Relaxed surfaces of TaTe5 (Cmcm)

Miller indices refer to the conventional cell with roughly a = 3.8 Å, b = 15.1 Å, c = 14.1 Å. A slab's termination, or an adsorbate's site, needn't be the most stable one. Unless it was free, the lattice is the bulk crystal's, which may come from another functional.

A (010) slab (2 Ta and 10 Te atoms), relaxed in RPBE:
12
Lattice="3.7586 0 0 0 14.0539 0 0 0 19.5765" pbc="T T F"
Te 0 9.141 7.373
Te 0 11.939 7.373
Te 1.879 3.513 8.331
Te 0 0.947 9.075
Te 0 6.08 9.075
Ta 1.879 10.54 9.067
Ta 0 3.513 10.51
Te 1.879 7.974 10.502
Te 1.879 13.107 10.502
Te 0 10.54 11.245
Te 1.879 2.114 12.203
Te 1.879 4.912 12.203

A (010) slab with C added as an adsorbate (1 C, 4 Ta and 20 Te atoms), relaxed in RPBE with the first 12 atoms held:
25
Lattice="7.5171 0 0 0 14.0539 0 0 0 19.5765" pbc="T T F"
Te 0 9.141 6.123
Te 3.759 9.141 6.123
Te 0 11.939 6.123
Te 3.759 11.939 6.123
Te 1.879 3.513 7.081
Te 5.638 3.513 7.081
Te 0 0.947 7.825
Te 3.759 0.947 7.825
Te 0 6.08 7.825
Te 3.759 6.08 7.825
Ta 1.879 10.54 7.817
Ta 5.638 10.54 7.817
Te 1.898 7.999 9.174
Te 5.652 7.96 9.231
Te 1.897 13.081 9.175
Te 5.651 13.121 9.231
Ta 0.141 3.513 9.336
Ta 3.586 3.514 9.424
Te 3.765 10.54 9.989
Te 7.511 10.54 9.987
Te 5.664 2.143 10.941
Te 5.663 4.883 10.943
Te 1.785 1.887 10.973
Te 1.784 5.14 10.973
C 3.096 3.514 11.586

A (010) slab with C added as an adsorbate (1 C, 4 Ta and 20 Te atoms), relaxed in RPBE with the first 12 atoms held:
25
Lattice="7.5171 0 0 0 14.0539 0 0 0 19.5765" pbc="T T F"
Te 0 9.141 6.123
Te 3.759 9.141 6.123
Te 0 11.939 6.123
Te 3.759 11.939 6.123
Te 1.879 3.513 7.081
Te 5.638 3.513 7.081
Te 0 0.947 7.825
Te 3.759 0.947 7.825
Te 0 6.08 7.825
Te 3.759 6.08 7.825
Ta 1.879 10.54 7.817
Ta 5.638 10.54 7.817
Te 1.845 7.924 9.174
Te 5.624 7.906 9.18
Ta 3.647 3.454 9.279
Ta 7.441 3.499 9.25
Te 2.27 12.832 9.471
C 0.456 13.983 9.662
Te 3.861 10.239 10.027
Te 0.071 10.305 10.03
Te 6.067 12.916 10.051
Te 1.493 1.829 10.824
Te 5.464 1.978 10.854
Te 1.869 4.801 10.996
Te 5.583 4.839 10.981

A (010) slab with O added as an adsorbate (1 O, 4 Ta and 20 Te atoms), relaxed in RPBE with the first 12 atoms held:
25
Lattice="7.5171 0 0 0 14.0539 0 0 0 19.5765" pbc="T T F"
Te 0 9.141 6.123
Te 3.759 9.141 6.123
Te 0 11.939 6.123
Te 3.759 11.939 6.123
Te 1.879 3.513 7.081
Te 5.638 3.513 7.081
Te 0 0.947 7.825
Te 3.759 0.947 7.825
Te 0 6.08 7.825
Te 3.759 6.08 7.825
Ta 1.879 10.54 7.817
Ta 5.638 10.54 7.817
Te 1.877 7.95 9.224
Te 5.64 7.951 9.225
Te 1.878 13.12 9.208
Te 5.639 13.121 9.209
Ta 3.759 3.457 9.373
Ta 7.515 3.47 9.364
Te 0 10.549 9.99
Te 3.759 10.55 9.99
O 0.004 2.251 10.681
Te 1.914 4.915 10.933
Te 5.6 4.914 10.939
Te 2.431 1.927 11.549
Te 5.087 1.93 11.552

A (010) slab (4 Ta and 20 Te atoms), relaxed in RPBE with the first 12 atoms held:
24
Lattice="7.5171 0 0 0 14.0539 0 0 0 19.5765" pbc="T T F"
Te 0 9.141 6.123
Te 3.759 9.141 6.123
Te 0 11.939 6.123
Te 3.759 11.939 6.123
Te 1.879 3.513 7.081
Te 5.638 3.513 7.081
Te 0 0.947 7.825
Te 3.759 0.947 7.825
Te 0 6.08 7.825
Te 3.759 6.08 7.825
Ta 1.879 10.54 7.817
Ta 5.638 10.54 7.817
Te 1.879 7.958 9.239
Te 5.638 7.958 9.239
Te 1.879 13.121 9.242
Te 5.638 13.121 9.242
Ta -0.001 3.513 9.267
Ta 3.759 3.514 9.265
Te 0 10.539 9.993
Te 3.759 10.539 9.993
Te 1.88 2.111 10.956
Te 5.638 2.111 10.956
Te 1.879 4.915 10.956
Te 5.638 4.916 10.957

A (010) slab with N added as an adsorbate (1 N, 4 Ta and 20 Te atoms), relaxed in RPBE with the first 12 atoms held:
25
Lattice="7.5171 0 0 0 14.0539 0 0 0 19.5765" pbc="T T F"
Te 0 9.141 6.123
Te 3.759 9.141 6.123
Te 0 11.939 6.123
Te 3.759 11.939 6.123
Te 1.879 3.513 7.081
Te 5.638 3.513 7.081
Te 0 0.947 7.825
Te 3.759 0.947 7.825
Te 0 6.08 7.825
Te 3.759 6.08 7.825
Ta 1.879 10.54 7.817
Ta 5.638 10.54 7.817
Te 1.854 8.011 9.19
Te 5.624 7.963 9.242
Te 1.854 13.067 9.193
Te 5.624 13.115 9.244
Ta 3.694 3.514 9.31
Ta 0.149 3.513 9.406
Te 3.765 10.539 9.991
Te 7.509 10.539 9.992
Te 1.981 1.904 10.92
Te 5.636 2.116 10.933
Te 5.636 4.91 10.933
Te 1.981 5.123 10.92
N 0.744 3.514 11.49

A (010) slab with N added as an adsorbate (1 N, 4 Ta and 20 Te atoms), relaxed in RPBE with the first 12 atoms held:
25
Lattice="7.5171 0 0 0 14.0539 0 0 0 19.5765" pbc="T T F"
Te 0 9.141 6.123
Te 3.759 9.141 6.123
Te 0 11.939 6.123
Te 3.759 11.939 6.123
Te 1.879 3.513 7.081
Te 5.638 3.513 7.081
Te 0 0.947 7.825
Te 3.759 0.947 7.825
Te 0 6.08 7.825
Te 3.759 6.08 7.825
Ta 1.879 10.54 7.817
Ta 5.638 10.54 7.817
Te 1.881 7.951 9.218
Te 5.635 7.953 9.232
Te 1.873 13.131 9.223
Te 5.654 13.146 9.229
Ta 3.626 3.511 9.336
Ta 0.104 3.454 9.42
Te 7.512 10.537 9.987
Te 3.764 10.566 9.989
N 6.986 2.158 10.597
Te 5.519 4.944 10.865
Te 1.818 5.008 11.081
Te 2.086 2.166 11.319
Te 5.078 2.017 11.363

A (010) slab with CO added as an adsorbate (1 C, 1 O, 4 Ta and 20 Te atoms), relaxed in RPBE with the first 12 atoms held:
26
Lattice="7.5171 0 0 0 14.0539 0 0 0 19.5765" pbc="T T F"
Te 0 9.141 6.123
Te 3.759 9.141 6.123
Te 0 11.939 6.123
Te 3.759 11.939 6.123
Te 1.879 3.513 7.081
Te 5.638 3.513 7.081
Te 0 0.947 7.825
Te 3.759 0.947 7.825
Te 0 6.08 7.825
Te 3.759 6.08 7.825
Ta 1.879 10.54 7.817
Ta 5.638 10.54 7.817
Te 1.879 7.959 9.239
Te 5.638 7.959 9.239
Te 1.88 13.122 9.239
Te 5.638 13.122 9.24
Ta 0 3.513 9.267
Ta 3.758 3.513 9.266
Te 0 10.541 9.993
Te 3.759 10.54 9.993
Te 1.879 2.111 10.957
Te 5.638 2.11 10.956
Te 1.879 4.915 10.958
Te 5.638 4.915 10.957
C 6.827 8.324 14.321
O 6.088 9.191 14.355
